Relaxed crystal structures

RbFe3O5 (Fm-3), relaxed in r2SCAN+U:
{"group": "Fm-3", "cell": {"a": 13.358}, "sites": [["Rb", "4a", 0, 0, 0], ["Rb", "4b", 0.5, 0.5, 0.5], ["Rb", "8c", 0.25, 0.25, 0.25], ["Fe", "48h", 0, 0.1229, 0.2043], ["O", "32f", 0.1169, 0.1169, 0.1169], ["O", "24e", 0.2671, 0, 0], ["O", "24d", 0, 0.25, 0.25]]}

NaFe3O5 (F23), relaxed in r2SCAN+U:
{"group": "F23", "cell": {"a": 12.671}, "sites": [["Na", "4a", 0, 0, 0], ["Na", "4b", 0.5, 0.5, 0.5], ["Na", "4c", 0.25, 0.25, 0.25], ["Na", "4d", 0.75, 0.75, 0.75], ["Fe", "48h", 0.0004, 0.1218, 0.212], ["O", "16e", 0.0957, 0.0957, 0.0957], ["O", "16e", 0.8631, 0.8631, 0.8631], ["O", "24f", 0.2901, 0, 0], ["O", "24g", 0.0482, 0.25, 0.25]]}

BaFe6O10 (F23), relaxed in r2SCAN+U:
{"group": "F23", "cell": {"a": 12.837}, "sites": [["Ba", "4b", 0.5, 0.5, 0.5], ["Ba", "4c", 0.25, 0.25, 0.25], ["Fe", "48h", -0.0029, 0.1213, 0.2053], ["O", "16e", 0.0981, 0.0981, 0.0981], ["O", "16e", 0.8687, 0.8687, 0.8687], ["O", "24f", 0.2858, 0, 0], ["O", "24g", 0.0387, 0.25, 0.25]]}

BaFe6O10 (Fm-3), relaxed in r2SCAN+U:
{"group": "Fm-3", "cell": {"a": 13.205}, "sites": [["Ba", "4a", 0, 0, 0], ["Ba", "4b", 0.5, 0.5, 0.5], ["Fe", "48h", 0, 0.122, 0.21], ["O", "24d", 0, 0.25, 0.25], ["O", "24e", 0.2827, 0, 0], ["O", "32f", 0.1131, 0.1131, 0.1131]]}

Fe12ThO20 (F23), relaxed in r2SCAN+U:
{"group": "F23", "cell": {"a": 12.465}, "sites": [["Th", "4b", 0.5, 0.5, 0.5], ["Fe", "48h", -0.001, 0.1193, 0.2099], ["O", "16e", 0.092, 0.092, 0.092], ["O", "16e", 0.8666, 0.8666, 0.8666], ["O", "24f", 0.3094, 0, 0], ["O", "24g", 0.0369, 0.25, 0.25]]}

Fe12ThO20 (F23), relaxed in r2SCAN:
{"group": "F23", "cell": {"a": 12.405}, "sites": [["Th", "4b", 0.5, 0.5, 0.5], ["Fe", "48h", -0.0013, 0.1191, 0.2097], ["O", "16e", 0.0926, 0.0926, 0.0926], ["O", "16e", 0.8667, 0.8667, 0.8667], ["O", "24f", 0.3089, 0, 0], ["O", "24g", 0.0348, 0.25, 0.25]]}

KFe3O5 (R3), relaxed in r2SCAN+U:
{"group": "R3", "cell": {"a": 9.291, "c": 22.549}, "sites": [["K", "3a", 0, 0, 0.245], ["K", "3a", 0, 0, 0.7559], ["K", "3a", 0, 0, 0.3958], ["K", "3a", 0, 0, 0.5344], ["Fe", "9b", 0.216, 0.1946, 0.1135], ["Fe", "9b", 0.7864, 0.8099, 0.8958], ["Fe", "9b", 0.0336, 0.3318, 0.0303], ["Fe", "9b", 0.9536, 0.6488, 0.978], ["O", "3a", 0, 0, 0.1064], ["O", "3a", 0, 0, 0.8735], ["O", "9b", 0.7374, 0.8699, 0.9712], ["O", "9b", 0.3503, 0.1857, 0.0488], ["O", "9b", 0.639, 0.8082, 0.0955], ["O", "9b", 0.3675, 0.1822, 0.9159], ["O", "9b", 0.302, 0.1558, 0.1805], ["O", "9b", 0.0425, 0.5172, 0.9975]]}

PbFe6O10 (F23), relaxed in r2SCAN+U:
{"group": "F23", "cell": {"a": 12.626}, "sites": [["Pb", "4b", 0.5, 0.5, 0.5], ["Pb", "4c", 0.25, 0.25, 0.25], ["Fe", "48h", -0.0024, 0.1208, 0.2074], ["O", "16e", 0.0934, 0.0934, 0.0934], ["O", "16e", 0.8651, 0.8651, 0.8651], ["O", "24f", 0.2928, 0, 0], ["O", "24g", 0.0476, 0.25, 0.25]]}
